Relaxed structures: Fm-3m Pt(100) on Fm-3m Ag(100)

10 cells of Pt(100) on 9 of Ag(100), with [021] along [011]; the film is strained by −1.6% and −1.6% in the plane and +2.5% along its normal. The learned potential PET-MAD placed the film on the substrate, for up to three pairs of terminations. DFT then relaxed up to 6 Å on each side of the interface, with the rest of the substrate held and the rest of the film rigid, and the same atoms of each slab alone.

The interface (Ag54Pt60), relaxed in r2SCAN+rVV10:
114
Lattice="8.6606 0 0 0 8.6606 0 0 0 35.84" pbc="T T F"
Ag 1.441 1.445 6.687
Ag 4.328 1.445 6.687
Ag 7.215 1.445 6.687
Ag 1.441 4.332 6.687
Ag 4.328 4.332 6.687
Ag 7.215 4.332 6.687
Ag 1.441 7.219 6.687
Ag 4.328 7.219 6.687
Ag 7.215 7.219 6.687
Ag 2.885 0 8.695
Ag 5.772 0 8.695
Ag 8.659 0 8.695
Ag 2.885 2.887 8.695
Ag 5.772 2.887 8.695
Ag 8.659 2.887 8.695
Ag 2.885 5.774 8.695
Ag 5.772 5.774 8.695
Ag 8.659 5.774 8.695
Ag 1.444 1.445 10.741
Ag 4.331 1.445 10.741
Ag 7.218 1.445 10.741
Ag 1.444 4.332 10.741
Ag 4.331 4.332 10.741
Ag 7.218 4.332 10.741
Ag 1.444 7.219 10.741
Ag 4.331 7.219 10.741
Ag 7.218 7.219 10.741
Ag 2.911 2.924 12.748
Ag 0.035 5.75 12.749
Ag 5.739 5.798 12.747
Ag 2.863 8.628 12.749
Ag 5.736 0.055 12.81
Ag 0.039 2.833 12.807
Ag 5.828 2.925 12.807
Ag 8.606 8.623 12.809
Ag 2.888 5.776 12.865
Ag 1.477 1.289 14.725
Ag 4.296 1.603 14.724
Ag 7.374 4.361 14.722
Ag 7.06 7.179 14.725
Ag 1.618 4.155 14.928
Ag 4.509 4.507 14.93
Ag 1.267 7.046 14.927
Ag 4.156 7.397 14.929
Ag 7.216 1.445 15.044
Ag 5.207 0.51 16.988
Ag 0.568 2.383 16.99
Ag 3.449 2.94 16.996
Ag 6.283 3.457 16.991
Ag 0.048 5.221 16.989
Ag 2.885 5.774 16.976
Ag 5.72 6.337 16.996
Ag 8.149 8.104 16.984
Ag 2.325 8.609 16.994
Pt 1.931 4.053 19.063
Pt 4.604 4.819 19.064
Pt 1.163 6.724 19.063
Pt 3.836 7.492 19.064
Pt 0.314 0.657 19.218
Pt 2.884 1.442 19.206
Pt 5.456 2.225 19.218
Pt 8 3.2 19.22
Pt 7.215 5.77 19.206
Pt 6.431 8.341 19.217
Pt 2.884 5.77 21.073
Pt 4.614 0.545 21.181
Pt 7.215 1.439 21.2
Pt 1.155 2.335 21.182
Pt 3.726 3.192 21.152
Pt 6.319 4.04 21.182
Pt 0.307 4.928 21.153
Pt 5.462 6.612 21.152
Pt 8.11 7.499 21.181
Pt 2.042 8.348 21.152
Pt 0.294 0.57 23.171
Pt 2.884 1.439 23.159
Pt 5.474 2.307 23.171
Pt 8.083 3.179 23.171
Pt 2.021 4.051 23.157
Pt 4.602 4.906 23.156
Pt 7.214 5.769 23.159
Pt 1.166 6.633 23.156
Pt 3.747 7.487 23.156
Pt 6.346 8.359 23.17
Pt 4.615 0.572 25.158
Pt 7.213 1.438 25.158
Pt 1.151 2.304 25.158
Pt 3.749 3.171 25.158
Pt 6.347 4.037 25.158
Pt 0.285 4.903 25.158
Pt 2.883 5.769 25.158
Pt 5.481 6.635 25.158
Pt 8.079 7.501 25.158
Pt 2.017 8.367 25.158
Pt 0.284 0.571 27.167
Pt 2.882 1.438 27.167
Pt 5.481 2.304 27.167
Pt 8.079 3.17 27.167
Pt 2.016 4.036 27.167
Pt 4.614 4.902 27.167
Pt 7.213 5.768 27.167
Pt 1.15 6.634 27.167
Pt 3.748 7.5 27.167
Pt 6.346 8.366 27.167
Pt 4.613 0.573 29.126
Pt 7.211 1.439 29.126
Pt 1.149 2.305 29.126
Pt 3.747 3.171 29.126
Pt 6.345 4.037 29.126
Pt 0.283 4.904 29.126
Pt 2.881 5.769 29.126
Pt 5.479 6.636 29.126
Pt 8.077 7.502 29.126
Pt 2.015 8.368 29.126

The strained slab of Fm-3m Pt(100) alone (Pt60), relaxed in r2SCAN+rVV10:
60
Lattice="8.6606 0 0 0 8.6606 0 0 0 23.04" pbc="T T F"
Pt 0.286 0.572 6.572
Pt 2.884 1.438 6.572
Pt 5.482 2.304 6.573
Pt 8.08 3.17 6.572
Pt 2.018 4.036 6.572
Pt 4.616 4.902 6.572
Pt 7.214 5.768 6.572
Pt 1.152 6.635 6.572
Pt 3.75 7.501 6.572
Pt 6.348 8.366 6.572
Pt 4.617 0.571 8.531
Pt 7.215 1.437 8.531
Pt 1.153 2.303 8.531
Pt 3.751 3.169 8.531
Pt 6.349 4.035 8.531
Pt 0.287 4.901 8.531
Pt 2.885 5.767 8.531
Pt 5.483 6.633 8.531
Pt 8.082 7.499 8.531
Pt 2.019 8.365 8.531
Pt 0.289 0.569 10.526
Pt 2.887 1.435 10.526
Pt 5.485 2.301 10.526
Pt 8.083 3.167 10.526
Pt 2.021 4.033 10.526
Pt 4.619 4.899 10.526
Pt 7.218 5.765 10.526
Pt 1.155 6.631 10.526
Pt 3.753 7.497 10.526
Pt 6.351 8.363 10.526
Pt 4.621 0.567 12.521
Pt 7.219 1.434 12.521
Pt 1.156 2.3 12.521
Pt 3.755 3.166 12.521
Pt 6.353 4.032 12.521
Pt 0.29 4.898 12.521
Pt 2.889 5.764 12.521
Pt 5.487 6.63 12.521
Pt 8.085 7.496 12.521
Pt 2.022 8.362 12.521
Pt 0.29 0.566 14.529
Pt 2.888 1.433 14.529
Pt 5.486 2.299 14.529
Pt 8.084 3.165 14.529
Pt 2.022 4.031 14.529
Pt 4.62 4.897 14.529
Pt 7.218 5.763 14.529
Pt 1.156 6.629 14.529
Pt 3.754 7.495 14.529
Pt 6.352 8.361 14.529
Pt 4.618 0.568 16.488
Pt 7.217 1.434 16.488
Pt 1.154 2.3 16.488
Pt 3.752 3.166 16.488
Pt 6.351 4.032 16.488
Pt 0.288 4.899 16.488
Pt 2.886 5.765 16.488
Pt 5.484 6.631 16.488
Pt 8.083 7.497 16.488
Pt 2.02 8.363 16.488
